Relaxed surfaces of TiCo2Si (Fm-3m)

Miller indices refer to the conventional cell with roughly a = 5.7 Å. A slab's termination, or an adsorbate's site, needn't be the most stable one. Unless it was free, the lattice is the bulk crystal's, which may come from another functional.

A (110) slab (12 Co, 6 Si and 6 Ti atoms, net moment 9.2 μB), relaxed in r2SCAN:
24
Lattice="4.0404 0 0 0 5.714 0 0 0 24.801" pbc="T T F"
Ti 0 2.857 7.267
Si 0 0 7.383
Co 2.02 1.349 7.481
Co 2.02 4.365 7.481
Si 2.02 2.857 9.324
Ti 2.02 0 9.396
Co 0 1.47 9.358
Co 0 4.244 9.358
Si 0 0 11.385
Co 2.02 1.441 11.403
Ti 0 2.857 11.386
Co 2.02 4.273 11.403
Ti 2.02 0 13.415
Co 0 1.416 13.398
Si 2.02 2.857 13.416
Co 0 4.298 13.398
Co 2.02 1.387 15.443
Ti 0 2.857 15.405
Co 2.02 4.327 15.443
Si 0 0 15.477
Co 0 1.508 17.32
Co 0 4.206 17.32
Si 2.02 2.857 17.418
Ti 2.02 0 17.534

A (331) slab (32 Co, 16 Si and 16 Ti atoms, net moment 21.1 μB), relaxed in r2SCAN:
64
Lattice="4.0404 0 0 0 17.6117 0 0 0 25.187" pbc="T T F"
Ti 0 2.724 7.451
Co 2.02 1.332 7.911
Co 0 10.066 7.898
Si 0 0.013 8.05
Si 2.02 8.764 8.107
Co 0 7.439 8.397
Co 2.02 16.329 8.456
Ti 2.02 5.954 8.572
Ti 0 14.856 8.582
Co 0 4.577 9.032
Co 2.02 13.438 9.079
Si 2.02 3.264 9.252
Si 0 12.056 9.297
Co 2.02 10.736 9.584
Co 0 1.874 9.662
Ti 2.02 0.464 10.042
Ti 0 9.295 9.984
Co 2.02 7.822 10.302
Co 0 16.642 10.315
Si 0 6.487 10.581
Si 2.02 15.279 10.593
Co 2.02 5.122 10.906
Co 0 13.934 10.922
Ti 0 3.717 11.28
Ti 2.02 12.52 11.271
Co 2.02 2.341 11.619
Co 0 11.144 11.623
Si 2.02 9.734 11.921
Si 0 0.913 11.967
Co 0 8.33 12.28
Co 2.02 17.127 12.306
Ti 2.02 6.961 12.591
Ti 0 15.749 12.596
Co 0 5.583 12.881
Co 2.02 14.38 12.907
Si 2.02 4.185 13.22
Si 0 12.975 13.266
Co 0 2.757 13.568
Co 2.02 11.566 13.564
Ti 2.02 1.381 13.907
Ti 0 10.19 13.916
Co 2.02 8.776 14.265
Co 0 17.587 14.281
Si 0 7.431 14.594
Si 2.02 16.223 14.606
Co 2.02 6.068 14.872
Co 0 14.888 14.885
Ti 0 4.634 15.145
Ti 2.02 13.415 15.203
Co 2.02 3.224 15.525
Co 0 11.974 15.603
Si 0 1.834 15.935
Si 2.02 10.653 15.89
Co 0 9.272 16.108
Co 2.02 0.522 16.155
Ti 2.02 7.853 16.605
Ti 0 16.756 16.615
Co 0 6.381 16.731
Co 2.02 15.271 16.79
Si 2.02 5.085 17.137
Si 0 13.946 17.08
Co 0 3.766 17.276
Co 2.02 12.644 17.289
Ti 2.02 2.374 17.736

A (111) slab (8 Co, 4 Si and 4 Ti atoms, net moment 6.6 μB), relaxed in r2SCAN with the first 6 atoms held:
16
Lattice="4.0404 0 0 -2.0202 3.4991 0 0 0 27.0711" pbc="T T F"
Co 0 0 11.474
Si 0 2.333 12.298
Co 2.02 1.166 13.123
Ti 0 0 13.948
Co 0 2.333 14.773
Si 2.02 1.166 15.597
Ti 0 2.333 7.426
Co 2.02 1.166 8.283
Si 0 0 8.919
Co 0 2.333 9.794
Ti 2.02 1.166 10.659
Co 0 0 16.388
Ti 0 2.333 17.264
Co 2.02 1.166 18.104
Si 0 0 18.809
Co 0 2.333 19.503

A (211) slab (18 Co, 9 Si and 9 Ti atoms, net moment 14.6 μB), relaxed in r2SCAN:
36
Lattice="4.0404 0 0 0 9.8969 0 0 0 24.0309" pbc="T T F"
Ti 2.02 8.335 7.371
Si 2.02 3.311 7.507
Co 2.02 5.731 7.475
Co 2.02 0.902 7.63
Ti 0 4.931 8.43
Si 0 0.013 8.451
Co 0 2.472 8.51
Co 0 7.452 8.482
Co 2.02 9.028 9.65
Ti 2.02 1.636 9.712
Co 2.02 4.129 9.746
Si 2.02 6.579 9.663
Co 0 5.76 10.821
Ti 0 8.238 10.823
Co 0 0.812 10.865
Si 0 3.298 10.852
Si 2.02 0 12.015
Ti 2.02 4.948 12.015
Co 2.02 7.418 11.978
Co 2.02 2.479 12.053
Ti 0 1.659 13.208
Co 0 4.137 13.21
Si 0 6.599 13.179
Co 0 9.084 13.165
Co 2.02 5.768 14.285
Ti 2.02 8.261 14.318
Co 2.02 0.869 14.381
Si 2.02 3.318 14.368
Co 0 2.445 15.549
Co 0 7.425 15.521
Ti 0 4.966 15.6
Si 0 9.884 15.58
Co 2.02 8.995 16.401
Si 2.02 6.586 16.524
Co 2.02 4.166 16.556
Ti 2.02 1.562 16.66
